Relaxed crystal structures

KHgAs (P63/mmc), relaxed in r2SCAN+rVV10:
{"group": "P6_3/mmc", "cell": {"a": 4.54, "c": 9.731}, "sites": [["K", "2a", 0, 0, 0], ["Hg", "2c", "1/3", "2/3", 0.25], ["As", "2d", "1/3", "2/3", 0.75]]}

KSbAs (C2/m), relaxed in r2SCAN+rVV10:
{"group": "C2/m", "cell": {"a": 14.604, "b": 3.931, "c": 6.882, "beta": 100.29}, "sites": [["K", "4i", 0.3487, 0, 0.3324], ["Sb", "4i", 0.0503, 0, 0.199], ["As", "4i", 0.166, 0.5, 0.1633]]}

KGeAs (P63mc), relaxed in r2SCAN+rVV10:
{"group": "P6_3mc", "cell": {"a": 3.874, "c": 12.358}, "sites": [["Ge", "2a", 0, 0, 0], ["As", "2b", "1/3", "2/3", 0.0968], ["K", "2b", "1/3", "2/3", 0.7923]]}

KGeAs (R3m), relaxed in r2SCAN+rVV10:
{"group": "R3m", "cell": {"a": 3.861, "c": 18.745}, "sites": [["Ge", "3a", 0, 0, 0], ["K", "3a", 0, 0, 0.1968], ["As", "3a", 0, 0, 0.3976]]}

KGeAs (P3m1), relaxed in r2SCAN+rVV10:
{"group": "P3m1", "cell": {"a": 3.878, "c": 6.17}, "sites": [["Ge", "1a", 0, 0, 0], ["As", "1b", "1/3", "2/3", 0.1936], ["K", "1c", "2/3", "1/3", 0.5847]]}
